Relaxed structures from a DFT study of Ti(N(CH3)2)3Cp adsorbed on Si-terminated C49-TiSi2(021) (axes a < c < b)

They can include metastable forms and reference structures, such as a clean host or a free molecule. Learned potentials proposed many of the starting structures, and made any amorphous part.

A slab (C11H23N3Si84Ti43), relaxed in rev-vdW-DF2 with the first 70 atoms held:
164
Lattice="14.5656 0 0 -6.4782 13.0456 0 0 0 30" pbc="T T F"
Si 7.088 1.365 6
Si 4.082 3.228 6
Si 1.076 5.092 6
Si -1.93 6.956 6
Si 9.629 8.819 6
Si 6.623 10.683 6
Si 3.616 12.547 6
Si 0.186 0.299 6.371
Si 11.745 2.163 6.371
Si 8.739 4.027 6.371
Si 5.732 5.89 6.371
Si 2.726 7.754 6.371
Si -0.28 9.618 6.371
Si -3.286 11.481 6.371
Ti 4.557 0.638 7.026
Ti 1.551 2.502 7.026
Ti -1.455 4.365 7.026
Ti 10.104 6.229 7.026
Ti 7.098 8.092 7.026
Ti 4.091 9.956 7.026
Ti 1.085 11.82 7.026
Ti 9.312 1.595 7.299
Ti 6.306 3.459 7.299
Ti 3.3 5.322 7.299
Ti 0.293 7.186 7.299
Ti -2.713 9.05 7.299
Ti 8.846 10.913 7.299
Ti 5.84 12.777 7.299
Si 2.124 0.07 7.954
Si -0.882 1.933 7.954
Si 10.677 3.797 7.954
Si 7.671 5.661 7.954
Si 4.665 7.524 7.954
Si 1.658 9.388 7.954
Si -1.348 11.252 7.954
Si 6.78 0.868 8.325
Si 3.774 2.732 8.325
Si 0.768 4.595 8.325
Si -2.238 6.459 8.325
Si 9.321 8.323 8.325
Si 6.315 10.186 8.325
Si 3.309 12.05 8.325
Si 10.971 0.914 9.162
Si 7.964 2.778 9.162
Si 4.958 4.641 9.162
Si 1.952 6.505 9.162
Si -1.054 8.369 9.162
Si -4.061 10.232 9.162
Si 7.499 12.096 9.162
Si 1.062 1.712 9.533
Si 12.621 3.576 9.533
Si 9.615 5.44 9.533
Si 6.608 7.303 9.533
Si 3.602 9.167 9.533
Si 0.596 11.031 9.533
Si -2.41 12.894 9.533
Ti 8.439 0.187 10.188
Ti 5.433 2.051 10.188
Ti 2.427 3.915 10.188
Ti -0.579 5.778 10.188
Ti -3.586 7.642 10.188
Ti 7.974 9.506 10.188
Ti 4.967 11.369 10.188
Ti 13.194 1.145 10.46
Ti 10.188 3.008 10.46
Ti 7.182 4.872 10.46
Ti 4.176 6.736 10.46
Ti 1.169 8.599 10.46
Ti -1.837 10.463 10.46
Ti -4.843 12.326 10.46
Si 2.989 1.478 11.133
Si -0.009 3.34 11.136
Si 11.543 5.199 11.141
Si 8.541 7.059 11.14
Si 5.536 8.931 11.136
Si 2.532 10.792 11.136
Si -0.474 12.659 11.135
Si 10.635 0.374 11.521
Si 7.634 2.244 11.522
Si 4.624 4.1 11.522
Si 1.615 5.961 11.521
Si -1.391 7.824 11.519
Si -4.401 9.688 11.519
Si 7.16 11.55 11.521
Si 0.256 0.414 12.322
Si 11.821 2.292 12.309
Si 5.813 6.013 12.316
Si 2.799 7.87 12.322
Si -0.209 9.735 12.322
Si -3.216 11.596 12.322
Si 8.803 4.125 12.366
Si 4.948 1.304 12.785
Si 1.961 3.164 12.816
Si -1.043 5.024 12.817
Si 10.509 6.885 12.805
Si 7.502 8.75 12.81
Si 4.502 10.617 12.814
Si 1.504 12.477 12.806
Ti 9.355 1.659 13.332
Ti 6.349 3.518 13.341
Ti 3.341 5.385 13.341
Ti 0.332 7.248 13.339
Ti -2.676 9.113 13.329
Ti 8.883 10.973 13.34
Ti 5.876 12.842 13.339
Ti 2.497 0.674 13.601
Ti -0.504 2.541 13.599
Ti 11.025 4.406 13.618
Ti 8.063 6.234 13.612
Ti 5.04 8.133 13.605
Ti 2.032 9.993 13.602
Ti -0.973 11.861 13.604
Si 6.828 0.993 14.295
Si -2.169 6.574 14.331
Si 9.381 8.437 14.335
Si 3.847 2.836 14.357
Si 0.835 4.704 14.365
Si 6.385 10.29 14.364
Si 3.378 12.156 14.358
Si 0.121 0.196 14.639
Si 11.686 2.067 14.614
Si 5.667 5.792 14.625
Si 2.661 7.652 14.638
Si -0.35 9.518 14.638
Si -3.348 11.376 14.639
Si 8.731 3.958 14.87
H 8.058 1.38 16.48
H 6.387 3 16.475
H 9.778 1.793 16.637
H 8.051 6.522 16.568
H 10.702 6.857 16.629
N 8.451 3.462 16.798
H -1.365 4.356 16.781
C 8.776 2.026 17.017
H 6.692 4.662 17.047
C 7.014 3.617 17.145
H 12.171 2.251 17.243
H -2.048 5.872 17.393
C 8.667 6.528 17.466
C 10.064 6.728 17.502
C -1.855 4.827 17.653
N 11.491 4.113 17.998
H 8.716 1.784 18.092
C 11.815 2.697 18.192
H 6.83 3.267 18.173
Ti 9.66 4.527 18.342
H 10.955 2.116 18.547
H -1.137 4.79 18.497
C 8.207 6.361 18.797
H 12.631 2.589 18.933
C 10.475 6.674 18.861
H 7.178 6.176 19.097
H -3.074 6.776 19.23
C 9.324 6.456 19.664
N 9.291 3.58 19.999
H 7.203 3.974 19.972
H 11.315 3.29 20.566
C 7.99 3.62 20.648
H 9.308 6.362 20.747
H 7.698 2.61 20.996
C 10.304 3.226 20.982
H 10.147 2.197 21.361
H 7.999 4.284 21.536
H 10.255 3.905 21.858

A slab (C11H23N3Si84Ti43), relaxed in rev-vdW-DF2 with the first 70 atoms held:
164
Lattice="14.5656 0 0 -6.4782 13.0456 0 0 0 30" pbc="T T F"
Si 7.088 1.365 6
Si 4.082 3.228 6
Si 1.076 5.092 6
Si -1.93 6.956 6
Si 9.629 8.819 6
Si 6.623 10.683 6
Si 3.616 12.547 6
Si 0.186 0.299 6.371
Si 11.745 2.163 6.371
Si 8.739 4.027 6.371
Si 5.732 5.89 6.371
Si 2.726 7.754 6.371
Si -0.28 9.618 6.371
Si -3.286 11.481 6.371
Ti 4.557 0.638 7.026
Ti 1.551 2.502 7.026
Ti -1.455 4.365 7.026
Ti 10.104 6.229 7.026
Ti 7.098 8.092 7.026
Ti 4.091 9.956 7.026
Ti 1.085 11.82 7.026
Ti 9.312 1.595 7.299
Ti 6.306 3.459 7.299
Ti 3.3 5.322 7.299
Ti 0.293 7.186 7.299
Ti -2.713 9.05 7.299
Ti 8.846 10.913 7.299
Ti 5.84 12.777 7.299
Si 2.124 0.07 7.954
Si -0.882 1.933 7.954
Si 10.677 3.797 7.954
Si 7.671 5.661 7.954
Si 4.665 7.524 7.954
Si 1.658 9.388 7.954
Si -1.348 11.252 7.954
Si 6.78 0.868 8.325
Si 3.774 2.732 8.325
Si 0.768 4.595 8.325
Si -2.238 6.459 8.325
Si 9.321 8.323 8.325
Si 6.315 10.186 8.325
Si 3.309 12.05 8.325
Si 10.971 0.914 9.162
Si 7.964 2.778 9.162
Si 4.958 4.641 9.162
Si 1.952 6.505 9.162
Si -1.054 8.369 9.162
Si -4.061 10.232 9.162
Si 7.499 12.096 9.162
Si 1.062 1.712 9.533
Si 12.621 3.576 9.533
Si 9.615 5.44 9.533
Si 6.608 7.303 9.533
Si 3.602 9.167 9.533
Si 0.596 11.031 9.533
Si -2.41 12.894 9.533
Ti 8.439 0.187 10.188
Ti 5.433 2.051 10.188
Ti 2.427 3.915 10.188
Ti -0.579 5.778 10.188
Ti -3.586 7.642 10.188
Ti 7.974 9.506 10.188
Ti 4.967 11.369 10.188
Ti 13.194 1.145 10.46
Ti 10.188 3.008 10.46
Ti 7.182 4.872 10.46
Ti 4.176 6.736 10.46
Ti 1.169 8.599 10.46
Ti -1.837 10.463 10.46
Ti -4.843 12.326 10.46
Si 2.995 1.472 11.134
Si -0.01 3.34 11.138
Si 11.551 5.202 11.138
Si 8.544 7.067 11.136
Si 5.534 8.931 11.133
Si 2.526 10.797 11.136
Si -0.48 12.652 11.14
Si 10.633 0.37 11.523
Si 7.629 2.232 11.52
Si 4.62 4.097 11.52
Si 1.614 5.96 11.521
Si -1.394 7.831 11.525
Si -4.391 9.699 11.523
Si 7.166 11.553 11.521
Si 0.266 0.417 12.315
Si 11.819 2.278 12.325
Si 8.812 4.144 12.322
Si 5.806 6.007 12.321
Si 2.796 7.871 12.321
Si -0.207 9.747 12.314
Si -3.224 11.589 12.348
Si 4.971 1.293 12.8
Si 1.963 3.164 12.818
Si -1.042 5.026 12.82
Si 10.521 6.892 12.808
Si 7.503 8.754 12.8
Si 4.491 10.62 12.799
Si 1.489 12.484 12.828
Ti 9.35 1.658 13.343
Ti 6.348 3.522 13.33
Ti 3.339 5.385 13.341
Ti 0.331 7.25 13.339
Ti -2.677 9.129 13.35
Ti 8.887 10.972 13.341
Ti 5.886 12.835 13.342
Ti 2.52 0.659 13.593
Ti -0.499 2.531 13.603
Ti 11.054 4.403 13.604
Ti 8.049 6.269 13.607
Ti 5.038 8.13 13.598
Ti 2.033 9.995 13.605
Ti -1.017 11.861 13.608
Si 3.865 2.837 14.334
Si 9.386 8.437 14.329
Si 6.364 10.297 14.33
Si 6.831 0.974 14.368
Si 0.839 4.697 14.369
Si -2.172 6.573 14.362
Si 3.378 12.155 14.366
Si 0.15 0.183 14.629
Si 11.683 2.056 14.64
Si 8.674 3.924 14.638
Si 5.673 5.787 14.637
Si 2.664 7.651 14.637
Si -0.337 9.517 14.622
Si -3.394 11.453 14.834
H 2.214 1.916 16.463
H -2.301 9.347 16.567
H 8.302 9.831 16.577
H -1.166 11.303 16.693
H -4.054 9.207 16.82
N -3.308 11.217 16.822
H -1.949 12.884 16.834
H -0.142 2.287 16.878
H 6.825 12.037 16.924
C -3.161 9.767 17.121
C -1.996 11.844 17.182
C 2.231 1.563 17.512
C 8.153 10.354 17.521
H 3.14 0.955 17.641
C 7.367 11.511 17.707
N 1.024 0.805 17.826
H 13.491 1.108 17.833
C -0.137 1.674 17.798
H 2.331 2.447 18.172
H -2.965 9.607 18.194
Ti -4.909 12.081 18.224
H -1.844 11.81 18.271
H -0.111 2.374 18.657
C 8.697 9.986 18.783
H 9.34 9.13 18.971
C 7.443 11.876 19.078
H 6.969 12.735 19.545
C 8.25 10.921 19.745
N -3.81 12.364 19.795
H 2.281 1.384 20.051
H -3.376 10.302 20.051
C 2.77 0.549 20.562
C -3.252 11.265 20.563
H 3.83 0.819 20.739
H -2.167 11.415 20.729
H 8.497 10.924 20.804
H 2.295 0.431 21.557
H -3.726 11.184 21.562

A slab (C11H23N3Si84Ti43), relaxed in rev-vdW-DF2 with the first 70 atoms held:
164
Lattice="14.5656 0 0 -6.4782 13.0456 0 0 0 30" pbc="T T F"
Si 7.088 1.365 6
Si 4.082 3.228 6
Si 1.076 5.092 6
Si -1.93 6.956 6
Si 9.629 8.819 6
Si 6.623 10.683 6
Si 3.616 12.547 6
Si 0.186 0.299 6.371
Si 11.745 2.163 6.371
Si 8.739 4.027 6.371
Si 5.732 5.89 6.371
Si 2.726 7.754 6.371
Si -0.28 9.618 6.371
Si -3.286 11.481 6.371
Ti 4.557 0.638 7.026
Ti 1.551 2.502 7.026
Ti -1.455 4.365 7.026
Ti 10.104 6.229 7.026
Ti 7.098 8.092 7.026
Ti 4.091 9.956 7.026
Ti 1.085 11.82 7.026
Ti 9.312 1.595 7.299
Ti 6.306 3.459 7.299
Ti 3.3 5.322 7.299
Ti 0.293 7.186 7.299
Ti -2.713 9.05 7.299
Ti 8.846 10.913 7.299
Ti 5.84 12.777 7.299
Si 2.124 0.07 7.954
Si -0.882 1.933 7.954
Si 10.677 3.797 7.954
Si 7.671 5.661 7.954
Si 4.665 7.524 7.954
Si 1.658 9.388 7.954
Si -1.348 11.252 7.954
Si 6.78 0.868 8.325
Si 3.774 2.732 8.325
Si 0.768 4.595 8.325
Si -2.238 6.459 8.325
Si 9.321 8.323 8.325
Si 6.315 10.186 8.325
Si 3.309 12.05 8.325
Si 10.971 0.914 9.162
Si 7.964 2.778 9.162
Si 4.958 4.641 9.162
Si 1.952 6.505 9.162
Si -1.054 8.369 9.162
Si -4.061 10.232 9.162
Si 7.499 12.096 9.162
Si 1.062 1.712 9.533
Si 12.621 3.576 9.533
Si 9.615 5.44 9.533
Si 6.608 7.303 9.533
Si 3.602 9.167 9.533
Si 0.596 11.031 9.533
Si -2.41 12.894 9.533
Ti 8.439 0.187 10.188
Ti 5.433 2.051 10.188
Ti 2.427 3.915 10.188
Ti -0.579 5.778 10.188
Ti -3.586 7.642 10.188
Ti 7.974 9.506 10.188
Ti 4.967 11.369 10.188
Ti 13.194 1.145 10.46
Ti 10.188 3.008 10.46
Ti 7.182 4.872 10.46
Ti 4.176 6.736 10.46
Ti 1.169 8.599 10.46
Ti -1.837 10.463 10.46
Ti -4.843 12.326 10.46
Si 2.999 1.466 11.13
Si -0.006 3.345 11.139
Si 11.541 5.203 11.131
Si 8.542 7.068 11.136
Si 5.537 8.931 11.139
Si 2.53 10.796 11.138
Si -0.475 12.656 11.136
Si 10.63 0.364 11.523
Si 7.628 2.232 11.52
Si 4.636 4.099 11.51
Si 1.633 5.994 11.498
Si -1.393 7.836 11.514
Si -4.399 9.688 11.521
Si 7.158 11.547 11.523
Si 0.258 0.408 12.314
Si 11.808 2.275 12.313
Si 8.809 4.141 12.323
Si 5.817 6.012 12.32
Si 2.807 7.889 12.318
Si -0.21 9.745 12.323
Si -3.215 11.595 12.325
Si 4.974 1.292 12.806
Si 1.984 3.13 12.823
Si -1.096 5.026 12.828
Si 10.507 6.894 12.808
Si 7.506 8.753 12.809
Si 4.498 10.614 12.813
Si 1.494 12.48 12.808
Ti 9.348 1.655 13.342
Ti 6.347 3.518 13.338
Ti 3.365 5.387 13.307
Ti 0.323 7.261 13.331
Ti -2.677 9.113 13.34
Ti 8.884 10.973 13.343
Ti 5.873 12.831 13.349
Ti -0.522 2.522 13.532
Ti 2.5 0.673 13.602
Ti 11.046 4.402 13.603
Ti 8.051 6.269 13.603
Ti 5.039 8.126 13.608
Ti 2.028 9.998 13.603
Ti -0.971 11.859 13.605
Si 0.912 4.825 14.19
Si 6.848 0.97 14.367
Si 3.88 2.823 14.355
Si -2.195 6.591 14.363
Si 9.383 8.431 14.365
Si 6.375 10.286 14.364
Si 3.371 12.152 14.364
Si 0.115 0.199 14.63
Si 11.685 2.057 14.629
Si 8.669 3.92 14.641
Si 5.676 5.779 14.637
Si 2.65 7.652 14.633
Si -0.35 9.512 14.642
Si -3.35 11.374 14.643
H 1.028 3.093 16.052
C 0.912 4.16 16.289
H -1.314 4.4 16.636
H 3.065 4.734 16.654
C -0.303 4.747 16.841
C 2.015 4.924 16.861
H -0.528 1.859 17.164
H 2.602 0.754 17.646
H 4.184 2.704 17.562
C 0.053 5.881 17.568
C 1.483 5.99 17.586
H 12.414 2.258 17.79
H -0.643 6.583 18.024
C 13.423 1.895 18.076
H 2.051 6.783 18.07
H 13.306 0.851 18.428
C 2.291 1.115 18.648
C 3.806 2.968 18.572
H 3.932 4.051 18.718
H 1.256 0.803 18.83
N 2.419 2.561 18.751
Ti 0.996 3.84 18.804
N -0.539 2.723 19.105
H 4.455 2.457 19.31
H 2.942 0.614 19.391
H 12.212 3.071 20.154
H -0.522 5.837 20.24
C -1.327 2.689 20.325
N 1.277 4.744 20.467
H 13.139 1.649 20.694
C 0.354 5.779 20.901
H 0.836 6.777 20.924
H -0.853 3.286 21.113
H 3.044 3.779 21.078
C 2.38 4.589 21.397
H 2.971 5.523 21.484
H -0.018 5.569 21.923
H 2.004 4.348 22.411

A slab (C11H23N3Si84Ti43), relaxed in rev-vdW-DF2 with the first 70 atoms held:
164
Lattice="14.5656 0 0 -6.4782 13.0456 0 0 0 30" pbc="T T F"
Si 7.088 1.365 6
Si 4.082 3.228 6
Si 1.076 5.092 6
Si -1.93 6.956 6
Si 9.629 8.819 6
Si 6.623 10.683 6
Si 3.616 12.547 6
Si 0.186 0.299 6.371
Si 11.745 2.163 6.371
Si 8.739 4.027 6.371
Si 5.732 5.89 6.371
Si 2.726 7.754 6.371
Si -0.28 9.618 6.371
Si -3.286 11.481 6.371
Ti 4.557 0.638 7.026
Ti 1.551 2.502 7.026
Ti -1.455 4.365 7.026
Ti 10.104 6.229 7.026
Ti 7.098 8.092 7.026
Ti 4.091 9.956 7.026
Ti 1.085 11.82 7.026
Ti 9.312 1.595 7.299
Ti 6.306 3.459 7.299
Ti 3.3 5.322 7.299
Ti 0.293 7.186 7.299
Ti -2.713 9.05 7.299
Ti 8.846 10.913 7.299
Ti 5.84 12.777 7.299
Si 2.124 0.07 7.954
Si -0.882 1.933 7.954
Si 10.677 3.797 7.954
Si 7.671 5.661 7.954
Si 4.665 7.524 7.954
Si 1.658 9.388 7.954
Si -1.348 11.252 7.954
Si 6.78 0.868 8.325
Si 3.774 2.732 8.325
Si 0.768 4.595 8.325
Si -2.238 6.459 8.325
Si 9.321 8.323 8.325
Si 6.315 10.186 8.325
Si 3.309 12.05 8.325
Si 10.971 0.914 9.162
Si 7.964 2.778 9.162
Si 4.958 4.641 9.162
Si 1.952 6.505 9.162
Si -1.054 8.369 9.162
Si -4.061 10.232 9.162
Si 7.499 12.096 9.162
Si 1.062 1.712 9.533
Si 12.621 3.576 9.533
Si 9.615 5.44 9.533
Si 6.608 7.303 9.533
Si 3.602 9.167 9.533
Si 0.596 11.031 9.533
Si -2.41 12.894 9.533
Ti 8.439 0.187 10.188
Ti 5.433 2.051 10.188
Ti 2.427 3.915 10.188
Ti -0.579 5.778 10.188
Ti -3.586 7.642 10.188
Ti 7.974 9.506 10.188
Ti 4.967 11.369 10.188
Ti 13.194 1.145 10.46
Ti 10.188 3.008 10.46
Ti 7.182 4.872 10.46
Ti 4.176 6.736 10.46
Ti 1.169 8.599 10.46
Ti -1.837 10.463 10.46
Ti -4.843 12.326 10.46
Si 2.989 1.478 11.133
Si -0.009 3.34 11.136
Si 11.543 5.198 11.141
Si 8.541 7.059 11.14
Si 5.536 8.931 11.136
Si 2.532 10.792 11.136
Si -0.474 12.659 11.134
Si 10.636 0.374 11.52
Si 7.633 2.243 11.522
Si 4.624 4.1 11.522
Si 1.614 5.961 11.521
Si -1.391 7.824 11.519
Si -4.401 9.688 11.519
Si 7.16 11.55 11.521
Si 0.256 0.414 12.322
Si 11.821 2.292 12.309
Si 5.813 6.013 12.316
Si 2.799 7.87 12.322
Si -0.209 9.734 12.322
Si -3.216 11.596 12.323
Si 8.803 4.125 12.366
Si 4.948 1.304 12.786
Si 1.96 3.165 12.816
Si -1.045 5.025 12.82
Si 10.508 6.884 12.804
Si 7.501 8.75 12.81
Si 4.502 10.617 12.814
Si 1.504 12.476 12.805
Ti 9.355 1.659 13.331
Ti 6.349 3.518 13.34
Ti 3.34 5.385 13.341
Ti 0.331 7.248 13.34
Ti -2.676 9.112 13.329
Ti 8.883 10.973 13.34
Ti 5.876 12.842 13.34
Ti 2.497 0.674 13.601
Ti -0.504 2.541 13.6
Ti 11.024 4.405 13.618
Ti 8.062 6.233 13.612
Ti 5.04 8.132 13.604
Ti 2.032 9.993 13.602
Ti -0.973 11.861 13.604
Si 6.829 0.991 14.295
Si -2.175 6.575 14.335
Si 9.381 8.436 14.334
Si 3.846 2.836 14.357
Si 0.834 4.704 14.367
Si 6.385 10.289 14.365
Si 3.378 12.155 14.357
Si 0.121 0.196 14.639
Si 11.687 2.067 14.615
Si 5.665 5.791 14.624
Si 2.661 7.652 14.638
Si -0.35 9.518 14.638
Si -3.348 11.375 14.639
Si 8.73 3.955 14.869
H 8.122 1.357 16.464
H 6.403 2.921 16.455
H 7.971 6.492 16.542
H 9.827 1.821 16.646
H 10.606 6.922 16.663
N 8.448 3.449 16.794
H -1.395 4.516 16.826
C 8.812 2.023 17.013
H 6.65 4.593 17.023
C 7.004 3.56 17.128
H 12.207 2.376 17.253
H -2.129 6.003 17.452
C 8.567 6.519 17.453
C 9.954 6.768 17.521
C -1.907 4.961 17.699
N 11.459 4.205 18.022
H 8.745 1.776 18.087
C 11.827 2.798 18.203
H 6.821 3.206 18.156
Ti 9.61 4.551 18.348
H 10.982 2.184 18.541
H -1.195 4.934 18.548
C 8.084 6.33 18.773
C 10.336 6.725 18.889
H 12.637 2.707 18.952
H 7.055 6.108 19.049
H -3.225 6.861 19.282
C 9.176 6.464 19.665
N 9.256 3.586 19.997
H 7.158 3.924 19.959
H 11.282 3.348 20.578
C 7.95 3.581 20.636
H 9.139 6.365 20.747
H 7.683 2.559 20.968
C 10.271 3.245 20.983
H 10.143 2.204 21.341
H 7.933 4.232 21.535
H 10.192 3.905 21.871
